Relaxed structures: Pm-3m CoGa(110) on Fm-3m BaTe(100)

9 cells of CoGa(110) on 4 of BaTe(100), with [1-1-2] along [001]; the film is strained by +1.1% and −4.7% in the plane and +1.3% along its normal. The learned potential PET-MAD placed the film on the substrate, for up to three pairs of terminations. DFT then relaxed up to 6 Å on each side of the interface, with the rest of the substrate held and the rest of the film rigid, and the same atoms of each slab alone.

The interface (24 Ba, 54 Co, 54 Ga and 24 Te atoms), relaxed in r2SCAN+rVV10:
156
Lattice="4.9642 4.9642 0 -9.9285 9.9285 0 0 0 44.8" pbc="T T F"
Te 0.005 0.005 6.982
Te -4.959 4.969 6.982
Te 0.005 4.969 6.982
Te -4.959 9.933 6.982
Ba -2.476 2.485 7.062
Ba -7.44 7.449 7.062
Ba -2.476 7.449 7.062
Ba -7.44 12.414 7.062
Ba 0.006 0.006 10.463
Te -2.478 2.489 10.483
Te 2.486 2.489 10.483
Ba -4.958 4.97 10.463
Ba 0.006 4.97 10.463
Te -7.442 7.453 10.483
Te -2.478 7.453 10.483
Ba -4.958 9.934 10.463
Te 0 0 13.985
Ba -2.482 2.482 13.985
Ba 2.482 2.482 13.985
Te -4.964 4.964 13.985
Te 0 4.964 13.985
Ba -7.446 7.446 13.985
Ba -2.482 7.446 13.985
Te -4.964 9.928 13.985
Ba 0 0 17.495
Te -2.482 2.482 17.495
Te 2.482 2.482 17.495
Ba -4.964 4.964 17.495
Ba 0 4.964 17.495
Te -7.446 7.446 17.495
Te -2.482 7.446 17.495
Ba -4.964 9.928 17.495
Ba 2.51 7.399 20.907
Te 0.021 4.924 20.975
Ba -2.469 7.372 21.038
Te -9.859 9.87 20.986
Te -4.943 9.875 20.983
Te -0.022 9.892 20.995
Ba -7.415 12.391 21.019
Ba -2.466 12.361 21.009
Te 2.543 7.34 24.226
Ba -4.938 9.802 24.422
Ba 0.058 4.843 24.52
Ba 0.049 9.664 24.496
Ba -9.852 9.985 24.511
Te -7.23 12.267 24.575
Te -2.59 7.382 24.654
Te -2.442 12.254 25.023
Ga -1.064 2.537 27.276
Ga 1.649 3.106 27.338
Ga 1.175 6.947 27.305
Ga -1.557 6.372 27.368
Co -6.081 7.488 27.445
Co -3.209 8.047 27.357
Ga -7.707 9.221 27.392
Ga -2.119 10.2 27.404
Co -6.607 11.376 27.396
Co -3.748 11.914 27.448
Ga -4.343 5.851 27.485
Ga -4.915 9.702 27.506
Ga -5.474 13.563 27.468
Co 0.527 0.865 27.669
Co -2.697 4.189 27.658
Co 0.052 4.744 27.657
Co 2.807 5.293 27.665
Co -0.427 8.618 27.662
Ga -4.637 7.772 29.43
Ga -5.185 11.637 29.437
Ga -1.889 8.31 29.489
Co -6.299 9.43 29.539
Co -3.525 9.973 29.537
Ga -7.935 11.098 29.494
Ga -2.43 12.186 29.468
Co 0.328 2.802 29.598
Co 3.077 3.336 29.551
Ga -1.325 4.457 29.565
Ga 1.429 5.018 29.566
Ga 4.176 5.562 29.584
Co -2.973 6.144 29.558
Co -0.225 6.676 29.599
Co 2.536 7.222 29.562
Ga 0.893 8.879 29.579
Co -0.785 10.544 29.578
Co -4.073 13.829 29.577
Co -6.013 7.502 31.541
Co -3.261 8.054 31.54
Ga -4.911 9.701 31.541
Co -6.561 11.348 31.542
Co -3.809 11.9 31.542
Co 0.612 0.868 31.576
Ga -1.055 2.527 31.564
Ga 1.707 3.075 31.562
Co -2.703 4.196 31.586
Co 0.053 4.737 31.593
Co 2.808 5.279 31.587
Ga -4.357 5.853 31.556
Ga -1.6 6.4 31.565
Ga 1.161 6.949 31.563
Co -0.506 8.607 31.573
Ga -7.668 9.145 31.558
Ga -2.156 10.257 31.558
Ga -5.467 13.549 31.553
Co 0.329 2.807 33.574
Co 3.087 3.358 33.574
Ga -1.326 4.462 33.601
Ga 1.432 5.013 33.601
Ga 4.19 5.565 33.601
Co -2.981 6.116 33.574
Co -0.223 6.668 33.574
Co 2.535 7.22 33.574
Ga -4.636 7.771 33.601
Ga -1.878 8.323 33.601
Ga 0.88 8.874 33.601
Co -6.29 9.426 33.574
Co -3.532 9.977 33.574
Co -0.774 10.529 33.574
Ga -7.945 11.081 33.601
Ga -5.187 11.632 33.601
Ga -2.429 12.184 33.601
Co -4.084 13.839 33.574
Co 0.604 0.875 35.577
Ga -1.051 2.53 35.613
Ga 1.707 3.081 35.613
Co -2.705 4.184 35.577
Co 0.052 4.736 35.577
Co 2.81 5.287 35.577
Ga -4.36 5.839 35.613
Ga -1.602 6.391 35.613
Ga 1.156 6.942 35.613
Co -6.015 7.494 35.577
Co -3.257 8.045 35.577
Co -0.499 8.597 35.577
Ga -7.669 9.149 35.613
Ga -4.912 9.7 35.613
Ga -2.154 10.252 35.613
Co -6.567 11.355 35.577
Co -3.809 11.906 35.577
Ga -5.463 13.561 35.613
Co 0.328 2.807 37.514
Co 3.086 3.359 37.514
Co -2.981 6.117 37.514
Co -0.224 6.668 37.514
Co 2.534 7.22 37.514
Co -6.291 9.426 37.514
Co -3.533 9.978 37.514
Co -0.775 10.529 37.514
Co -4.085 13.839 37.514
Ga -1.327 4.462 37.857
Ga 1.431 5.014 37.857
Ga 4.189 5.565 37.857
Ga -4.636 7.772 37.857
Ga -1.878 8.323 37.857
Ga 0.879 8.875 37.857
Ga -7.946 11.081 37.857
Ga -5.188 11.633 37.857
Ga -2.43 12.184 37.857

The strained slab of Pm-3m CoGa(110) alone (54 Co and 54 Ga atoms), relaxed in r2SCAN+rVV10:
108
Lattice="4.9642 4.9642 0 -9.9285 9.9285 0 0 0 24" pbc="T T F"
Ga -1.041 2.51 6.688
Ga 1.716 3.062 6.688
Ga -4.351 5.82 6.688
Ga -1.593 6.372 6.688
Ga 1.165 6.923 6.688
Ga -7.66 9.13 6.687
Ga -4.902 9.681 6.688
Ga -2.145 10.233 6.689
Ga -5.454 13.542 6.688
Co 0.613 0.856 7.049
Co -2.696 4.165 7.049
Co 0.062 4.717 7.049
Co 2.82 5.268 7.049
Co -6.006 7.475 7.049
Co -3.248 8.026 7.049
Co -0.49 8.578 7.049
Co -6.557 11.336 7.049
Co -3.799 11.888 7.049
Co 0.338 2.786 8.986
Co 3.095 3.337 8.986
Ga -1.317 4.441 8.952
Ga 1.441 4.992 8.952
Ga 4.199 5.543 8.952
Co -2.972 6.095 8.986
Co -0.214 6.647 8.986
Co 2.544 7.198 8.986
Ga -4.627 7.75 8.952
Ga -1.869 8.301 8.952
Ga 0.889 8.853 8.952
Co -6.281 9.405 8.986
Co -3.523 9.956 8.985
Co -0.766 10.508 8.985
Ga -7.936 11.059 8.952
Ga -5.178 11.611 8.952
Ga -2.42 12.163 8.952
Co -4.075 13.818 8.986
Co 0.614 0.856 10.996
Ga -1.041 2.51 10.971
Ga 1.717 3.062 10.971
Co -2.696 4.165 10.996
Co 0.062 4.717 10.996
Co 2.82 5.268 10.996
Ga -4.351 5.82 10.971
Ga -1.593 6.371 10.971
Ga 1.165 6.923 10.971
Co -6.005 7.475 10.996
Co -3.248 8.026 10.996
Co -0.49 8.578 10.996
Ga -7.66 9.129 10.971
Ga -4.902 9.681 10.971
Ga -2.144 10.232 10.971
Co -6.557 11.336 10.996
Co -3.799 11.887 10.996
Ga -5.454 13.542 10.971
Co 0.338 2.786 12.994
Co 3.096 3.338 12.994
Ga -1.317 4.441 13.021
Ga 1.441 4.992 13.021
Ga 4.199 5.544 13.021
Co -2.972 6.096 12.994
Co -0.214 6.647 12.994
Co 2.544 7.199 12.994
Ga -4.627 7.75 13.021
Ga -1.869 8.302 13.021
Ga 0.889 8.854 13.021
Co -6.281 9.405 12.994
Co -3.523 9.957 12.994
Co -0.765 10.508 12.994
Ga -7.936 11.06 13.021
Ga -5.178 11.611 13.021
Ga -2.42 12.163 13.021
Co -4.075 13.818 12.994
Co 0.613 0.854 14.997
Ga -1.041 2.509 15.033
Ga 1.716 3.061 15.033
Co -2.696 4.163 14.997
Co 0.062 4.715 14.997
Co 2.82 5.267 14.997
Ga -4.351 5.819 15.033
Ga -1.593 6.37 15.033
Ga 1.165 6.922 15.033
Co -6.006 7.473 14.997
Co -3.248 8.025 14.997
Co -0.49 8.576 14.997
Ga -7.66 9.128 15.033
Ga -4.902 9.68 15.033
Ga -2.144 10.231 15.033
Co -6.557 11.334 14.997
Co -3.8 11.886 14.997
Ga -5.454 13.541 15.033
Co 0.337 2.787 16.934
Co 3.095 3.338 16.934
Co -2.972 6.096 16.934
Co -0.214 6.648 16.934
Co 2.543 7.199 16.934
Co -6.282 9.405 16.934
Co -3.524 9.957 16.934
Co -0.766 10.509 16.934
Co -4.075 13.818 16.934
Ga -1.318 4.442 17.277
Ga 1.44 4.993 17.277
Ga 4.198 5.545 17.277
Ga -4.627 7.751 17.277
Ga -1.869 8.303 17.277
Ga 0.889 8.854 17.277
Ga -7.937 11.061 17.277
Ga -5.179 11.612 17.277
Ga -2.421 12.164 17.277
